Relaxed structures from a DFT study of interstitial N in HfZrO4 (Pc); polar orthorhombic phase, Hf and Zr in alternate (001) planes, at a 3-fold site of O

They can include metastable forms, forms that only their symmetry keeps from distorting, and reference structures, such as a clean host or a free molecule. Many lattices were held, and may come from another functional. Learned potentials proposed many of the starting structures, and made any amorphous part.

A supercell with the defect (16 Hf, 1 N, 64 O and 16 Zr atoms, charge -1), relaxed in r2SCAN:
97
Lattice="10.5309 0 -0.0159 -0.0154 5.0511 10.1562 5.2654 -10.1022 -0.008" pbc="T T T"
Hf 5.415 -3.895 0.019
Hf 10.726 -3.902 -0.009
O 11.944 -5.253 1.227
O 6.686 -0.218 1.238
O 9.316 0.178 1.248
O 6.672 -5.269 1.27
O 4.026 -4.867 1.255
O 9.314 -4.868 1.252
O 1.422 -0.2 1.265
O 4.048 0.193 1.254
O 5.949 -7.956 1.825
O 11.202 -7.953 1.787
O 8.571 -7.22 1.809
O 13.837 -7.218 1.789
O 11.203 -2.898 1.821
O 8.571 -2.151 1.821
O 3.311 -2.146 1.82
O 5.894 -2.932 1.895
Zr 10.358 -6.251 2.522
Zr 5.11 -6.239 2.511
Zr 7.725 -3.858 2.519
Zr 12.992 -3.852 2.491
Zr 5.105 -1.18 2.538
Zr 10.357 -1.179 2.528
Zr 2.466 1.173 2.545
Zr 7.733 1.167 2.508
O 11.735 -5.207 3.747
O 6.486 -5.249 3.813
O 9.107 -4.863 3.799
O 3.874 -4.831 3.775
O 1.21 -0.182 3.828
O 6.489 -0.191 3.815
O 3.856 0.19 3.818
O 9.106 0.2 3.813
O 12.389 -7.878 4.267
O 15.064 -7.252 4.286
O 12.443 -2.861 4.349
O 7.175 -7.916 4.372
O 9.796 -7.235 4.366
O 7.183 -2.866 4.381
O 4.546 -2.172 4.391
O 9.802 -2.177 4.359
Hf 13.326 -6.193 4.932
Hf 10.687 -3.877 5.039
Hf 8.053 -6.217 5.071
Hf 5.441 -3.877 5.064
Hf 2.804 -1.18 5.089
Hf 8.069 -1.158 5.092
Hf 5.447 1.173 5.078
Hf 10.697 1.181 5.086
O 11.907 -5.246 6.242
O 6.653 -5.237 6.328
O 9.296 -4.848 6.317
O 14.541 -4.842 6.292
O 6.691 -0.162 6.347
O 11.959 -0.19 6.325
O 9.35 0.14 6.328
O 4.049 0.189 6.334
N 8.698 2.746 6.632
O 5.937 -2.888 6.895
O 11.211 -2.904 6.868
O 3.301 -2.17 6.92
O 8.572 -2.172 6.902
O 5.914 2.148 6.909
O 0.736 2.174 6.908
O 3.322 2.911 6.905
Zr 10.38 -6.219 7.584
Zr 15.554 -6.236 7.612
Zr 7.722 -3.886 7.602
Zr 12.997 -3.926 7.578
Zr 5.101 -1.18 7.617
Zr 10.375 -1.199 7.599
Zr 2.474 1.194 7.612
Zr 7.72 1.246 7.705
O 8.078 3.434 7.775
O 6.518 -5.26 8.888
O 11.726 -5.203 8.889
O 9.126 -4.855 8.874
O 14.455 -4.736 8.915
O 6.476 -0.215 8.908
O 11.756 -0.193 8.867
O 3.856 0.194 8.887
O 9.13 0.203 8.894
O 7.179 -2.87 9.443
O 12.428 -2.859 9.42
O 9.796 -2.176 9.442
O 4.566 -2.147 9.484
O 1.938 2.158 9.486
O 4.562 2.873 9.451
O 9.873 2.884 9.509
O 7.179 2.073 9.674
Hf 5.448 -3.878 10.146
Hf 10.686 -3.872 10.136
Hf 8.055 -1.165 10.141
Hf 13.328 -1.185 10.116
Hf 2.802 3.886 10.138
Hf 8.09 3.867 10.097

A supercell with the defect (16 Hf, 1 N, 64 O and 16 Zr atoms, charge -1), relaxed in HSE06:
97
Lattice="10.5309 0 -0.0159 -0.0154 5.0511 10.1562 5.2654 -10.1022 -0.008" pbc="T T T"
Hf 5.46 -8.926 -0.004
Hf 10.704 -8.921 -0.014
Hf 8.069 -6.221 -0.006
Hf 5.414 -3.888 0.029
Hf 10.725 -3.9 0.002
O 11.958 -5.239 1.234
O 6.698 -0.205 1.243
O 6.684 -5.256 1.277
O 4.039 -4.879 1.263
O 9.326 -4.882 1.259
O 1.433 -0.187 1.271
O 4.06 0.182 1.259
O 9.328 0.166 1.258
O 5.96 -7.938 1.811
O 11.215 -7.936 1.773
O 8.583 -7.235 1.798
O 13.848 -7.236 1.777
O 11.215 -2.883 1.811
O 3.322 -2.162 1.806
O 8.581 -2.168 1.809
O 5.907 -2.914 1.882
Zr 10.355 -6.256 2.531
Zr 5.105 -6.242 2.521
Zr 7.72 -3.855 2.532
Zr 12.988 -3.847 2.502
Zr 5.099 -1.181 2.547
Zr 10.354 -1.182 2.539
Zr 7.729 1.166 2.518
Zr 2.46 1.177 2.553
O 6.469 -5.237 3.816
O 11.721 -5.198 3.752
O 9.092 -4.876 3.802
O 3.856 -4.845 3.78
O 1.193 -0.168 3.83
O 6.471 -0.178 3.817
O 3.837 0.177 3.82
O 9.088 0.186 3.815
O 12.383 -7.869 4.256
O 15.055 -7.262 4.275
O 9.789 -7.246 4.35
O 12.434 -2.849 4.335
O 9.793 -2.19 4.343
O 7.167 -7.904 4.355
O 7.174 -2.855 4.368
O 4.537 -2.183 4.374
Hf 13.323 -6.199 4.944
Hf 8.052 -6.221 5.078
Hf 5.439 -3.871 5.076
Hf 10.688 -3.873 5.05
Hf 2.804 -1.183 5.099
Hf 8.07 -1.163 5.104
Hf 5.447 1.179 5.089
Hf 10.698 1.187 5.097
O 6.668 -5.222 6.331
O 11.919 -5.23 6.25
O 9.307 -4.859 6.323
O 14.553 -4.85 6.305
O 11.977 -0.176 6.332
O 9.372 0.121 6.328
O 4.064 0.179 6.341
O 6.705 -0.148 6.353
N 8.701 2.741 6.636
O 5.95 -2.869 6.883
O 11.225 -2.887 6.857
O 3.315 -2.183 6.907
O 8.585 -2.189 6.89
O 0.747 2.188 6.898
O 5.927 2.168 6.899
O 3.335 2.895 6.891
Zr 10.375 -6.217 7.592
Zr 15.547 -6.242 7.623
Zr 7.717 -3.884 7.61
Zr 13.001 -3.921 7.586
Zr 5.098 -1.18 7.627
Zr 10.375 -1.203 7.609
Zr 2.471 1.199 7.623
Zr 7.715 1.254 7.717
O 8.1 3.423 7.765
O 6.505 -5.248 8.89
O 11.72 -5.198 8.886
O 9.114 -4.866 8.875
O 14.445 -4.748 8.925
O 6.461 -0.2 8.911
O 11.742 -0.182 8.871
O 3.841 0.183 8.891
O 9.115 0.193 8.895
O 7.169 -2.859 9.428
O 12.421 -2.85 9.403
O 9.788 -2.187 9.43
O 4.552 2.864 9.434
O 4.557 -2.157 9.467
O 1.929 2.169 9.47
O 9.865 2.872 9.5
O 7.165 2.087 9.655
Hf 13.328 -1.19 10.126
Hf 2.8 3.883 10.145
Hf 8.092 3.861 10.108

A supercell with the defect (16 Hf, 1 N, 64 O and 16 Zr atoms, charge -1), relaxed in PBEsol:
97
Lattice="10.5309 0 -0.0159 -0.0154 5.0511 10.1562 5.2654 -10.1022 -0.008" pbc="T T T"
Hf 5.415 -3.896 0.018
Hf 10.726 -3.904 -0.011
O 11.945 -5.252 1.234
O 6.687 -0.216 1.246
O 6.674 -5.267 1.279
O 4.028 -4.869 1.262
O 9.315 -4.869 1.261
O 1.423 -0.199 1.274
O 4.049 0.192 1.262
O 9.318 0.177 1.255
O 5.954 -7.951 1.822
O 11.208 -7.947 1.784
O 8.577 -7.225 1.805
O 13.842 -7.222 1.787
O 11.208 -2.892 1.815
O 3.317 -2.151 1.816
O 8.577 -2.157 1.816
O 5.9 -2.926 1.889
Zr 10.356 -6.25 2.521
Zr 5.108 -6.236 2.511
Zr 7.723 -3.858 2.52
Zr 12.988 -3.852 2.489
Zr 5.104 -1.178 2.537
Zr 10.356 -1.177 2.529
Zr 2.464 1.172 2.545
Zr 7.731 1.166 2.509
O 11.732 -5.207 3.75
O 6.483 -5.249 3.818
O 9.104 -4.863 3.804
O 3.873 -4.828 3.777
O 1.209 -0.182 3.832
O 6.488 -0.191 3.819
O 3.853 0.19 3.822
O 9.104 0.201 3.817
O 12.39 -7.881 4.263
O 15.063 -7.249 4.284
O 12.441 -2.863 4.341
O 7.175 -7.918 4.364
O 9.796 -7.233 4.359
O 7.183 -2.867 4.375
O 4.547 -2.17 4.385
O 9.801 -2.173 4.354
Hf 13.327 -6.192 4.928
Hf 10.687 -3.877 5.039
Hf 8.053 -6.218 5.071
Hf 5.442 -3.876 5.065
Hf 2.804 -1.182 5.089
Hf 8.069 -1.156 5.093
Hf 5.447 1.174 5.078
Hf 10.697 1.181 5.086
O 11.905 -5.246 6.246
O 6.652 -5.236 6.336
O 9.295 -4.849 6.325
O 14.54 -4.842 6.299
O 11.956 -0.191 6.333
O 9.346 0.145 6.337
O 4.046 0.188 6.342
O 6.689 -0.161 6.357
N 8.695 2.751 6.639
O 5.943 -2.883 6.892
O 11.215 -2.901 6.866
O 3.306 -2.176 6.916
O 8.577 -2.176 6.898
O 0.738 2.179 6.902
O 5.918 2.152 6.905
O 3.326 2.905 6.902
Zr 10.376 -6.219 7.584
Zr 15.549 -6.232 7.612
Zr 7.72 -3.887 7.602
Zr 12.993 -3.933 7.577
Zr 5.097 -1.179 7.615
Zr 10.372 -1.199 7.598
Zr 2.468 1.192 7.611
Zr 7.717 1.246 7.707
O 8.075 3.439 7.768
O 6.517 -5.26 8.893
O 11.727 -5.209 8.892
O 9.125 -4.855 8.878
O 14.453 -4.739 8.919
O 6.471 -0.217 8.914
O 11.753 -0.195 8.87
O 3.851 0.193 8.89
O 9.127 0.201 8.898
O 7.181 -2.871 9.436
O 12.429 -2.864 9.414
O 9.797 -2.175 9.435
O 4.561 2.873 9.443
O 4.566 -2.148 9.476
O 1.936 2.156 9.478
O 9.871 2.882 9.497
O 7.179 2.072 9.665
Hf 5.451 -3.878 10.146
Hf 10.688 -3.872 10.135
Hf 8.055 -1.166 10.142
Hf 13.329 -1.187 10.115
Hf 2.804 3.884 10.137
Hf 8.094 3.867 10.097

A supercell with the defect (16 Hf, 1 N, 64 O and 16 Zr atoms, charge -1), relaxed in RPBE:
97
Lattice="10.5309 0 -0.0159 -0.0154 5.0511 10.1562 5.2654 -10.1022 -0.008" pbc="T T T"
Hf 5.417 -3.897 0.007
O 11.927 -5.267 1.223
O 4.011 -4.852 1.248
O 9.299 -4.854 1.249
O 6.669 -0.231 1.238
O 9.301 0.192 1.243
O 6.658 -5.283 1.265
O 1.407 -0.214 1.263
O 4.032 0.206 1.252
O 5.939 -7.969 1.843
O 11.19 -7.964 1.807
O 8.56 -7.209 1.828
O 13.825 -7.205 1.807
O 11.19 -2.909 1.841
O 3.299 -2.133 1.843
O 8.56 -2.137 1.849
O 5.883 -2.942 1.913
Zr 5.105 -6.236 2.496
Zr 10.354 -6.246 2.509
Zr 7.721 -3.863 2.506
Zr 12.987 -3.855 2.479
Zr 5.103 -1.175 2.528
Zr 10.356 -1.173 2.518
Zr 2.463 1.168 2.535
Zr 7.729 1.164 2.498
O 11.743 -5.221 3.737
O 6.497 -5.266 3.802
O 3.887 -4.814 3.763
O 9.116 -4.847 3.788
O 1.222 -0.198 3.82
O 6.502 -0.208 3.806
O 3.868 0.206 3.809
O 9.118 0.217 3.805
O 12.407 -7.899 4.277
O 15.086 -7.232 4.292
O 9.815 -7.213 4.379
O 7.203 -2.89 4.396
O 12.462 -2.885 4.364
O 9.823 -2.153 4.377
O 4.567 -2.15 4.408
O 1.929 2.161 4.398
Hf 13.331 -6.191 4.919
Hf 10.687 -3.879 5.029
Hf 8.053 -6.217 5.061
Hf 5.442 -3.88 5.054
Hf 2.803 -1.179 5.078
Hf 8.069 -1.16 5.081
Hf 5.448 1.173 5.067
Hf 10.695 1.179 5.078
O 11.894 -5.261 6.239
O 6.635 -5.255 6.326
O 9.281 -4.837 6.313
O 14.526 -4.834 6.286
O 6.675 -0.177 6.343
O 11.94 -0.205 6.322
O 4.031 0.201 6.329
O 9.328 0.154 6.331
N 8.701 2.741 6.624
O 5.926 -2.901 6.914
O 11.199 -2.917 6.887
O 3.29 -2.159 6.94
O 8.56 -2.162 6.922
O 5.902 2.133 6.928
O 0.725 2.162 6.931
O 3.312 2.922 6.927
Zr 10.379 -6.215 7.574
Zr 15.548 -6.232 7.604
Zr 7.716 -3.893 7.59
Zr 12.992 -3.926 7.569
Zr 5.097 -1.176 7.602
Zr 10.37 -1.197 7.588
Zr 2.47 1.188 7.6
Zr 7.723 1.237 7.689
O 8.069 3.423 7.772
O 6.527 -5.275 8.878
O 11.731 -5.215 8.885
O 9.135 -4.841 8.864
O 14.459 -4.726 8.9
O 6.487 -0.231 8.895
O 11.767 -0.207 8.856
O 3.868 0.207 8.874
O 9.144 0.218 8.884
O 12.445 -2.88 9.437
O 7.201 -2.892 9.457
O 9.816 -2.153 9.456
O 4.584 -2.129 9.497
O 1.958 2.136 9.502
O 4.584 2.894 9.467
O 9.892 2.91 9.526
O 7.206 2.05 9.693
Hf 5.451 -3.878 10.137
Hf 10.684 -3.871 10.129
Hf 8.055 -1.163 10.131
Hf 13.328 -1.182 10.104
Hf 10.71 1.15 10.136
Hf 2.804 3.885 10.128
Hf 8.088 3.868 10.095
